Relaxed crystal structures

NiFeOF3 (Pmn21), relaxed in r2SCAN+U:
{"group": "Pmn2_1", "cell": {"a": 3.057, "b": 9.276, "c": 4.684}, "sites": [["Fe", "2a", 0, 0.8962, 0], ["Ni", "2a", 0, 0.3744, 0.0126], ["O", "2a", 0, 0.0264, 0.3064], ["F", "2a", 0, 0.723, 0.7153], ["F", "2a", 0, 0.226, 0.6989], ["F", "2a", 0, 0.5259, 0.3172]]}

NiFeOF3 (P21), relaxed in r2SCAN+U:
{"group": "P2_1", "cell": {"a": 4.653, "b": 4.69, "c": 6.11, "beta": 89.86}, "sites": [["Fe", "2a", 0.7916, 0.018, 0.8884], ["Ni", "2a", 0.7479, -0.0078, 0.3705], ["O", "2a", 0.0556, 0.3096, 0.8768], ["F", "2a", 0.4576, 0.7093, 0.8758], ["F", "2a", 0.0503, 0.3038, 0.373], ["F", "2a", 0.4431, 0.6857, 0.3712]]}

NiCoOF3 (Pmn21), relaxed in r2SCAN+U:
{"group": "Pmn2_1", "cell": {"a": 3.057, "b": 9.173, "c": 4.609}, "sites": [["Co", "2a", 0, 0.8974, 0], ["Ni", "2a", 0, 0.3716, 0.0064], ["O", "2a", 0, 0.0251, 0.2897], ["F", "2a", 0, 0.7285, 0.7101], ["F", "2a", 0, 0.2238, 0.6868], ["F", "2a", 0, 0.5256, 0.3131]]}

NiFe2OF6 (Cc), relaxed in r2SCAN+U:
{"group": "Cc", "cell": {"a": 17.441, "b": 4.745, "c": 5.545, "beta": 90.53}, "sites": [["Ni", "4a", 0, 0.7449, 0], ["Fe", "4a", 0.15, 0.7911, 0.6731], ["Fe", "4a", 0.845, 0.7501, 0.3036], ["O", "4a", 0.1742, 0.0578, 0.8896], ["F", "4a", 0.0309, 0.0827, 0.1902], ["F", "4a", 0.9518, 0.4129, 0.8077], ["F", "4a", 0.0983, 0.4465, 0.4946], ["F", "4a", 0.2531, 0.5785, 0.7354], ["F", "4a", 0.8899, 0.0689, 0.4981], ["F", "4a", 0.8248, 0.4288, 0.1012]]}

NiFe2OF6 (C2/c), relaxed in r2SCAN+U:
{"group": "C2/c", "cell": {"a": 17.303, "b": 4.8, "c": 5.511, "beta": 90.75}, "sites": [["Ni", "4c", 0.25, 0.25, 0], ["Fe", "8f", 0.9065, 0.7416, 0.6989], ["O", "4e", 0, 0.4011, 0.25], ["F", "8f", 0.7907, 0.0852, 0.1924], ["F", "8f", 0.8548, 0.4339, 0.4998], ["F", "8f", 0.921, 0.0715, 0.8962]]}

NiFeOF3 (Pmmm), relaxed in r2SCAN+U:
{"group": "Pmmm", "cell": {"a": 6.379, "b": 6.772, "c": 3.058}, "sites": [["Fe", "1a", 0, 0, 0], ["Fe", "1d", 0.5, 0, 0.5], ["Ni", "1f", 0.5, 0.5, 0], ["Ni", "1g", 0, 0.5, 0.5], ["O", "2i", 0.2961, 0, 0], ["F", "2k", 0.1952, 0.5, 0], ["F", "2n", 0, 0.2022, 0.5], ["F", "2p", 0.5, 0.3068, 0.5]]}

NiFeOF3 (Pmn21), relaxed in r2SCAN+U:
{"group": "Pmn2_1", "cell": {"a": 3.048, "b": 9.661, "c": 4.877}, "sites": [["Fe", "2a", 0, 0.0937, 0.46], ["Ni", "2a", 0, 0.6158, -0.1327], ["O", "2a", 0, 0.9807, 0.7707], ["F", "2a", 0, 0.2741, 0.2116], ["F", "2a", 0, 0.7791, 0.1264], ["F", "2a", 0, 0.482, 0.5559]]}
